Relaxed structures from a DFT study of an O vacancy near the interface of nitrided SiO2 on the polar faces of 4H-SiC

They can include metastable forms and reference structures, such as a clean host or a free molecule. Learned potentials proposed many of the starting structures, and made any amorphous part.

A periodic cell (C166H6N26O123Si244, charge +1, net moment 1 μB), relaxed in HSE06:
565
Lattice="10.6704 11.089 0 -11.524 11.089 0 -0.4669 -0.38 26.8402" pbc="T T T"
C -3.534 11.793 0.566
C 7.562 11.788 0.561
C 3.288 7.296 0.729
C 0.198 7.955 0.732
C -9.493 13.152 0.734
C 1.603 13.154 0.74
C 2.86 18.382 0.709
C -0.223 19.035 0.697
C -0.968 2.937 0.826
C -4.763 6.519 0.772
C -1.394 14.032 0.826
C -5.184 17.606 0.773
C 1.213 5.064 0.891
N -2.722 8.79 0.92
N 8.374 8.787 0.914
N -5.69 9.567 0.897
N 5.406 9.566 0.898
N -0.553 10.973 0.931
N 10.545 10.97 0.922
C 0.788 16.149 0.888
N -1.847 5.828 1.038
N -8.645 10.25 0.966
N 2.449 10.251 0.975
N -6.516 12.467 0.953
N 4.58 12.467 0.952
N -4.428 14.698 1
N 6.67 14.698 0.998
N -7.33 15.375 1.002
N 3.769 15.374 1.001
N -2.276 16.913 1.036
Si -6.072 7.856 1.307
Si 5.029 7.856 1.313
Si -1.054 9.294 1.335
Si -3.993 10.01 1.28
Si 7.104 10.007 1.277
Si -1.794 12.226 1.333
Si 9.303 12.221 1.329
Si -1.477 20.377 1.317
Si 0.765 3.334 1.446
Si -3.052 7.08 1.425
Si 1.99 8.554 1.366
Si -6.957 10.759 1.388
Si 4.139 10.759 1.389
Si -9.946 11.413 1.379
Si 1.15 11.415 1.385
Si -4.841 12.993 1.375
Si 6.256 12.992 1.371
Si -7.763 13.679 1.386
Si 3.334 13.68 1.388
Si 2.519 16.607 1.446
Si -3.476 18.166 1.427
Si 1.565 19.64 1.351
Si -2.322 4.137 1.456
Si 2.946 5.518 1.451
Si -0.161 6.253 1.502
Si 0.338 14.424 1.45
Si -2.749 15.227 1.458
Si -5.681 15.868 1.459
Si 5.416 15.868 1.46
Si -0.587 17.339 1.487
C -6.105 7.774 3.219
C 4.995 7.774 3.221
C -0.974 9.243 3.239
C -3.968 10.031 3.206
C 7.13 10.029 3.203
C -1.84 12.224 3.235
C 9.257 12.221 3.23
C 1.566 19.586 3.245
C -1.397 20.327 3.226
C 0.747 3.333 3.31
C -2.265 4.088 3.32
C 2.883 5.565 3.316
C -0.121 6.287 3.347
C -3.12 7.058 3.298
C 1.991 8.499 3.256
C -6.955 10.733 3.271
C 4.143 10.734 3.272
C -9.945 11.467 3.266
C 1.152 11.47 3.272
C -4.812 12.945 3.263
C 6.285 12.945 3.259
C -7.81 13.68 3.278
C 3.287 13.681 3.28
C 0.32 14.424 3.314
C -2.692 15.177 3.321
C -5.666 15.918 3.322
C 5.43 15.918 3.323
C 2.456 16.654 3.313
C -0.546 17.377 3.337
C -3.544 18.147 3.299
Si 0.301 1.603 3.895
Si 2.455 3.828 3.925
Si -0.549 4.559 3.937
Si -3.541 5.329 3.936
Si 4.585 6.063 3.919
Si 1.591 6.787 3.925
Si -1.41 7.54 3.922
Si -4.4 8.3 3.875
Si 6.701 8.299 3.875
Si -7.388 9.006 3.878
Si 3.711 9.007 3.88
Si 0.721 9.742 3.892
Si -2.261 10.49 3.865
Si 8.839 10.486 3.857
Si -5.248 11.23 3.894
Si 5.852 11.229 3.891
Si -8.236 11.958 3.904
Si 2.861 11.959 3.907
Si -0.127 12.695 3.901
Si -3.116 13.443 3.906
Si 7.981 13.44 3.901
Si -6.096 14.178 3.911
Si 5.001 14.178 3.912
Si 2.028 14.919 3.927
Si -0.976 15.651 3.937
Si -3.966 16.419 3.936
Si 4.157 17.153 3.92
Si 1.165 17.876 3.921
Si -1.833 18.628 3.919
Si 0.296 20.827 3.885
C 0.302 1.604 5.785
C 2.45 3.832 5.805
C -0.547 4.566 5.813
C -3.539 5.324 5.814
C 4.584 6.063 5.802
C 1.59 6.79 5.81
C -1.41 7.537 5.805
C -4.402 8.283 5.782
C 6.698 8.282 5.78
C -7.385 9.002 5.785
C 3.714 9.003 5.783
C 0.727 9.737 5.786
C -2.262 10.481 5.768
C 8.839 10.477 5.762
C -5.247 11.226 5.794
C 5.852 11.226 5.79
C -8.232 11.96 5.796
C 2.864 11.962 5.798
C -0.126 12.696 5.79
C -3.11 13.439 5.797
C 7.987 13.437 5.792
C -6.088 14.181 5.798
C 5.008 14.181 5.799
C 2.022 14.923 5.809
C -0.973 15.658 5.815
C -3.963 16.413 5.814
C 4.155 17.152 5.805
C 1.162 17.879 5.809
C -1.833 18.626 5.803
C 0.302 20.823 5.781
Si 0.739 3.33 6.407
Si -2.263 4.081 6.406
Si 2.881 5.561 6.413
Si -0.127 6.303 6.409
Si -3.119 7.05 6.421
Si -6.102 7.783 6.423
Si 4.999 7.783 6.418
Si 2.01 8.513 6.422
Si -0.98 9.259 6.414
Si -3.968 9.998 6.413
Si 7.132 9.997 6.408
Si -6.955 10.727 6.417
Si 4.145 10.729 6.413
Si -9.94 11.455 6.399
Si 1.155 11.46 6.402
Si -1.833 12.198 6.401
Si 9.265 12.195 6.394
Si -4.815 12.947 6.421
Si 6.283 12.947 6.418
Si -7.792 13.686 6.41
Si 3.303 13.688 6.414
Si 0.311 14.424 6.414
Si -2.688 15.172 6.412
Si -5.667 15.911 6.422
Si 5.426 15.912 6.425
Si 2.451 16.652 6.42
Si -0.552 17.393 6.415
Si -3.541 18.138 6.422
Si 1.583 19.6 6.427
Si -1.403 20.345 6.414
C -1.404 1.1 8.273
C 0.741 3.33 8.287
C -2.268 4.086 8.277
C -5.247 4.82 8.315
C 2.886 5.559 8.289
C -0.13 6.307 8.284
C -3.115 7.045 8.315
C -6.102 7.775 8.316
C 5 7.776 8.307
C -9.088 8.508 8.326
C 2.01 8.512 8.319
C -0.977 9.259 8.309
C -3.967 9.992 8.309
C 7.132 9.993 8.302
C -6.954 10.723 8.315
C 4.145 10.726 8.308
C -9.935 11.449 8.279
C 1.158 11.453 8.282
C -1.83 12.19 8.281
C -4.813 12.948 8.311
C 6.283 12.949 8.307
C -7.784 13.687 8.287
C 3.309 13.69 8.292
C 0.313 14.424 8.297
C -2.692 15.175 8.284
C -5.668 15.908 8.308
C 2.454 16.651 8.298
C -0.556 17.397 8.292
C -3.537 18.132 8.314
C -1.4 20.347 8.308
Si -1.002 2.833 8.855
Si -3.964 3.589 8.928
Si 1.171 5.089 8.868
Si -1.829 5.801 8.917
Si -4.822 6.545 8.943
Si 3.296 7.278 8.94
Si 0.295 8.022 8.936
Si -2.682 8.77 8.938
Si -5.674 9.492 8.947
Si 5.426 9.494 8.939
Si 2.436 10.239 8.941
Si -11.635 10.981 8.931
Si -0.54 10.98 8.935
Si -3.533 11.716 8.935
Si 7.564 11.715 8.929
Si -6.521 12.451 8.936
Si 4.575 12.454 8.933
Si -9.481 13.16 8.877
Si 1.611 13.166 8.885
Si -1.427 13.924 8.867
Si -4.386 14.678 8.934
Si -7.369 15.409 8.933
Si 3.717 15.414 8.944
Si 0.74 16.184 8.89
Si -2.251 16.891 8.932
Si -5.245 17.633 8.937
Si -3.106 19.859 8.937
Si -7.806 7.277 8.958
Si -8.663 10.232 8.953
Si -0.131 19.108 8.952
C -1.008 2.832 10.704
C 1.177 5.098 10.725
C -9.467 13.148 10.736
C 1.622 13.153 10.747
C -1.434 13.917 10.717
C -3.957 3.595 10.823
C -1.824 5.796 10.818
C -4.815 6.542 10.844
C 3.288 7.27 10.843
C 0.285 8.015 10.846
C -2.677 8.775 10.838
C -5.678 9.48 10.849
C 5.421 9.483 10.839
C 2.432 10.237 10.848
C -11.626 10.99 10.836
C -0.531 10.983 10.847
C -3.529 11.718 10.833
C 7.567 11.72 10.826
C -6.523 12.449 10.832
C 4.571 12.454 10.828
C -4.377 14.681 10.828
C -7.362 15.408 10.836
C 3.718 15.414 10.85
C 0.742 16.194 10.751
C -2.246 16.885 10.834
C -5.241 17.63 10.832
C -3.103 19.866 10.83
C -7.811 7.267 10.867
C -8.668 10.224 10.865
C -0.142 19.103 10.861
Si 0.741 3.324 11.114
Si 0.309 14.421 11.141
Si -1.383 1.14 11.426
Si -2.23 4.059 11.417
Si 2.864 5.531 11.442
Si -0.113 6.264 11.43
Si -3.099 7.044 11.426
Si 1.996 8.508 11.442
Si 7.126 9.997 11.446
Si 4.149 10.727 11.447
Si -1.81 12.227 11.436
Si -4.818 12.959 11.437
Si 6.278 12.959 11.43
Si -7.81 13.685 11.448
Si -2.652 15.148 11.437
Si -3.526 18.134 11.429
Si -5.238 4.814 11.46
Si -6.107 7.749 11.493
Si 4.996 7.749 11.473
Si -9.108 8.492 11.486
Si -0.975 9.272 11.471
Si -3.975 9.999 11.45
Si -6.953 10.722 11.459
Si -9.927 11.48 11.496
Si 1.169 11.482 11.495
Si 3.281 13.686 11.454
Si -5.648 15.907 11.466
Si 2.419 16.627 11.487
Si -0.544 17.363 11.488
Si -1.4 20.368 11.472
C 0.748 3.314 12.838
C 0.31 14.413 12.865
C -1.363 1.172 13.326
C -2.192 4.052 13.344
C -3.08 7.048 13.312
C 1.98 8.508 13.323
C -3.981 10.006 13.34
C 7.116 10.009 13.332
C 4.144 10.712 13.34
C -1.789 12.246 13.339
C -4.834 12.969 13.309
C 6.262 12.974 13.3
C -3.518 18.145 13.293
C -5.205 4.822 13.369
C 2.85 5.492 13.363
C -0.103 6.234 13.374
C -6.118 7.717 13.424
C 4.978 7.717 13.393
C -9.124 8.48 13.371
C -0.982 9.287 13.413
C -6.955 10.708 13.351
C -7.828 13.702 13.358
C 3.262 13.696 13.364
C -2.614 15.129 13.358
C -5.607 15.916 13.382
C 2.397 16.587 13.425
C -0.552 17.338 13.441
C -1.405 20.402 13.381
C -9.925 11.504 13.488
C 1.168 11.5 13.493
Si -0.363 4.362 13.842
Si 0.367 1.835 13.876
Si -2.686 2.353 13.912
Si 2.222 3.737 13.852
Si -3.464 5.31 13.877
Si 1.611 6.748 13.911
Si -1.378 7.532 13.901
Si -7.412 8.981 13.932
Si 3.701 8.981 13.894
Si -2.292 10.547 13.947
Si 8.809 10.554 13.937
Si 5.837 11.25 13.934
Si -5.267 11.25 13.942
Si -0.064 12.928 13.891
Si -3.111 13.437 13.925
Si 1.786 14.822 13.879
Si -0.796 15.469 13.894
Si -3.85 16.419 13.916
Si -6.55 5.955 14.049
Si 4.564 5.956 14.026
Si -4.39 8.265 13.961
Si 6.708 8.262 13.956
Si -8.183 11.978 13.998
Si 2.914 11.974 13.996
Si -6.096 14.216 13.982
Si 4.993 14.209 13.981
Si -1.842 18.672 13.952
Si -10.373 9.74 14.065
Si 0.729 9.745 14.06
Si 1.14 17.819 14.083
C 0.747 3.319 15.153
C 0.313 14.385 15.179
H -4.316 8.257 15.445
H 6.708 8.257 15.436
O -3.287 5.428 15.517
O 3.495 8.906 15.519
O -3.563 16.548 15.528
O -2.706 2.199 15.551
O -7.609 8.935 15.553
O -2.537 10.691 15.595
O 8.553 10.749 15.569
O 3.219 12.049 15.619
O -7.873 12.065 15.619
O -3.115 13.245 15.563
O 4.516 5.665 15.666
N 1.607 6.802 15.676
N -1.309 7.533 15.716
N -5.218 11.497 15.686
N 5.878 11.504 15.675
N -6.144 14.198 15.743
N 4.945 14.192 15.744
O 4.122 16.754 15.688
N -2.018 18.874 15.663
N 0.76 9.422 15.835
N 0.316 20.515 15.809
N 1.206 17.882 15.861
H 0.733 3.305 16.241
Si -3.597 11.82 16.192
Si 7.498 11.852 16.179
Si -8.965 8.434 16.291
Si 2.162 8.4 16.264
Si -6.461 12.562 16.285
Si 4.632 12.552 16.282
H 0.299 14.359 16.267
Si -2.536 17.419 16.425
Si -2.27 6.208 16.45
Si 0.167 6.502 16.466
O -0.889 5.3 16.723
Si -6.523 15.59 16.718
Si 4.561 15.572 16.73
O -1.168 16.541 16.693
Si -1.042 19.872 16.691
Si -0.543 8.807 16.781
Si 0.179 17.35 17.177
O -5.02 5.178 17.735
O -2.99 6.828 17.705
O 0.126 7.572 17.683
O -5.419 16.287 17.686
O -3.312 17.87 17.738
O -0.399 18.778 17.714
O 2.616 8.314 17.784
O -8.507 8.422 17.819
O -3.597 11.925 17.77
O 7.483 11.975 17.755
O -7.611 15.027 17.827
O 3.468 14.997 17.822
O -1.732 20.8 17.819
O -1.292 9.618 17.918
O -6.616 12.62 17.899
O 4.473 12.6 17.895
Si -4.657 17.447 18.512
Si -4.308 6.371 18.55
O 0.718 16.751 18.607
O -5.219 7.688 18.718
O 5.948 7.682 18.689
Si 3.541 13.65 18.737
Si -7.539 13.678 18.742
O 0.243 0.696 18.833
O -0.216 11.742 18.887
O 2.061 13.026 18.907
O -9.025 13.082 18.923
O 1.984 10.362 19.227
Si 10 10.492 19.213
Si 2.456 8.818 19.303
Si -8.67 8.867 19.349
O 6.009 10.348 19.283
O -9.076 10.429 19.328
O -5.129 10.357 19.303
Si -1.118 10.459 19.302
Si -3.938 11.458 19.269
Si 7.179 11.473 19.25
Si -9.826 11.848 19.548
Si 1.276 11.788 19.536
Si 5.521 8.854 19.722
Si -5.621 8.868 19.761
O -2.59 10.762 19.785
O 8.548 10.824 19.758
O -3.686 5.851 19.932
O 3.925 8.809 19.95
O -4.098 16.899 19.915
O -7.205 8.81 20.02
Si 0.234 17.469 20.023
O -1.021 6.255 20.144
Si 0.63 6.385 20.134
O 1.417 7.838 20.079
O -4.117 12.804 20.131
O 6.964 12.813 20.119
O -1.4 17.291 20.11
O 0.964 18.937 20.076
O -6.941 13.875 20.22
O 4.132 13.851 20.216
O -0.404 9.811 20.63
O -0.816 20.943 20.562
Si -2.738 16.597 20.741
O -2.22 3.893 20.826
Si -2.34 5.519 20.772
O -2.626 14.969 20.843
O -4.897 8.5 21.145
O 6.187 8.486 21.134
O 1.07 11.892 21.149
O -10.097 11.981 21.151
Si -3.22 2.707 21.318
Si -3.638 13.796 21.331
O 0.746 16.767 21.393
O 1.091 5.735 21.538
Si -6.436 13.718 21.746
Si 4.663 13.698 21.733
Si -10.897 10.722 21.824
Si 0.225 10.691 21.869
O -5.011 14.482 21.868
O 6.076 14.484 21.85
O -3.448 10.407 22.185
O 7.609 10.424 22.152
O -6.114 12.189 22.189
O 5.003 12.172 22.172
O -2.97 17.199 22.211
O -2.561 6.082 22.256
O -2.5 1.851 22.489
Si -4.478 9.22 22.513
Si 6.604 9.218 22.496
O -2.923 12.934 22.503
O -7.574 14.249 22.747
O -0.582 0.116 22.753
O -9.854 9.956 22.799
O -0.98 11.238 22.769
O 3.539 14.213 22.753
O 1.241 9.915 22.857
Si -2.547 11.445 23.018
Si 8.527 11.439 22.994
Si 0.849 16.871 22.998
Si 1.26 5.822 23.124
O -5.754 9.84 23.27
O 5.327 9.827 23.266
O -3.769 8.142 23.434
O 7.336 8.153 23.415
Si -3.395 6.591 23.521
O 2.325 6.96 23.519
O 1.386 15.453 23.521
Si -3.796 17.693 23.486
O 1.903 17.999 23.462
O 1.821 4.408 23.627
Si -6.242 11.342 23.563
Si 4.855 11.337 23.551
O -4.731 5.698 23.694
O -5.127 16.796 23.689
O -0.129 6.158 23.843
O -0.532 17.209 23.751
O -7.798 11.299 23.903
O 3.293 11.321 23.878
Si 2.736 14.757 24.034
Si 3.181 3.679 24.062
Si -9.078 10.371 24.167
Si 2.042 10.373 24.198
O -2.893 11.124 24.581
O 8.184 11.111 24.558
O -6.532 7.328 24.696
O 4.594 7.322 24.718
O 4.21 4.682 24.8
Si -5.836 5.869 24.848
O -2.507 6.536 24.85
Si -8.128 7.527 24.801
Si 3.007 7.553 24.842
O -5.378 11.969 24.8
O 5.711 11.963 24.796
O 3.736 15.782 24.779
O -2.887 17.636 24.799
Si 5.3 5.867 24.852
O -8.573 9.053 24.925
O 2.599 9.09 24.977
O -10.025 11.238 25.137
O -8.867 13.624 25.078
O 2.207 13.639 25.075
Si -1.406 17.146 25.111
O -0.045 2.19 25.237
Si -1.024 6.06 25.176
O 1.086 11.237 25.159
O -0.48 13.265 25.24
O -2.821 2.359 25.372
O -3.25 13.464 25.377
O -1.152 4.475 25.515
Si -3.917 11.964 25.534
Si 7.175 11.952 25.524
O -1.553 15.569 25.493
Si 1.428 1.667 25.698
Si 0.995 12.759 25.707
Si -1.366 2.911 25.853
Si -1.79 14.011 25.851
O 2.105 17.809 26.147
O -0.731 18.233 26.144
O -5.017 5.869 26.231
O 2.538 6.735 26.166
O -0.334 7.155 26.186
O -5.405 16.962 26.236
H 0.783 4.694 26.642
H 0.359 15.774 26.639
